Relaxed point defects in BaCr10O15 (Cmce)

Each is one defect in a periodic cell, named by the atoms that it adds and removes. Nearby atoms may have rearranged, and its site needn't be the most stable one. Unless it was free, the lattice is the bulk crystal's, which may come from another functional.

One O vacancy (Ba4Cr40O59), relaxed in r2SCAN+U:
103
Lattice="0 0 9.4474 -0.0431 10.1463 9.4474 -11.5283 0.0483 18.8948" pbc="T T T"
O -2.819 0.012 4.698
O -1.503 2.439 4.745
Cr -1.463 0.851 6.084
O -2.964 1.903 7.145
O -1.541 4.134 7.154
Cr -4.315 0.901 8.1
Cr -1.488 5.909 8.104
Cr -0.022 3.225 8.164
Cr -2.981 3.436 8.365
O -0.096 4.984 9.237
O -2.959 0.015 9.415
O -4.287 2.415 9.43
O -1.483 2.686 9.457
O -2.825 5.093 9.481
Cr -2.796 1.673 10.531
Cr -1.444 4.203 10.79
O -4.253 0.969 11.712
O -2.811 3.205 11.74
O -1.533 5.968 11.745
O -0.041 8.729 11.745
O -1.498 0.937 11.885
Cr -4.355 4.258 12.807
Cr -1.489 9.32 12.82
Cr -2.926 1.706 13.059
Cr -2.871 6.749 13.072
O -1.537 7.783 14.116
Ba -5.797 0.027 14.162
O -4.299 2.665 14.155
O -2.977 5.101 14.193
Ba -0.024 5.079 14.153
O -4.3 7.473 14.226
O -5.789 5.042 14.488
Cr -2.87 3.41 15.277
Cr -2.972 8.505 15.269
Cr -5.78 3.268 15.455
Cr -4.341 5.935 15.54
Cr -0.035 8.273 15.457
O -5.785 1.565 16.481
O -8.654 1.839 16.541
O -7.298 4.14 16.477
O -4.278 4.169 16.485
O -2.911 6.93 16.535
O -1.552 9.211 16.471
O -5.788 6.527 16.631
O -4.294 9.282 16.601
Cr -7.244 0.873 17.57
Cr -5.793 8.307 17.595
Cr -8.625 3.426 17.802
Cr -2.873 8.493 17.784
O -7.261 2.435 18.836
O -1.527 7.473 18.822
Ba -5.792 5.13 18.942
O -5.773 0.153 18.99
O -4.287 7.781 18.967
Cr -8.738 1.767 20.027
Cr -2.938 6.762 20.004
Cr -5.784 1.885 20.159
Cr -4.345 9.339 20.224
O -5.836 3.544 21.122
O -7.249 0.973 21.165
O -10.041 1.016 21.339
O -7.31 6.008 21.312
O -4.273 6.047 21.307
O -2.917 8.353 21.25
O -5.806 8.76 21.287
Cr -7.309 4.214 22.236
Cr -11.519 1.898 22.347
Cr -5.806 6.947 22.339
Cr -8.545 1.756 22.49
Cr -8.705 6.766 22.521
O -11.453 0.135 23.42
O -7.235 2.72 23.626
O -8.619 5.091 23.63
O -10.049 2.445 23.652
O -7.297 7.482 23.704
Cr -8.712 3.424 24.717
Cr -8.662 8.49 24.73
Cr -10.064 0.891 24.955
Cr -7.245 5.918 24.987
O -11.551 6.539 25.92
O -10.072 9.279 25.913
O -8.704 6.902 25.995
O -11.48 1.596 26.069
O -10.04 4.168 26.054
O -7.332 9.271 26.05
Cr -10.105 5.939 27.002
Cr -8.737 8.486 27.23
O -8.72 5.101 28.328
O -10.069 7.475 28.297
O -8.605 10.108 28.292
Ba -11.519 10.178 28.325
O -10.08 2.732 28.363
O -7.28 7.787 28.379
Cr -8.61 6.772 29.446
Cr -11.553 6.981 29.644
Cr -10.009 4.245 29.722
Cr -7.279 9.346 29.672
O -10.012 6.029 30.651
O -8.654 8.341 30.692
O -11.532 3.577 30.789
Cr -10.091 9.376 31.727
O -10.067 7.775 32.997
O -8.767 10.117 33.127
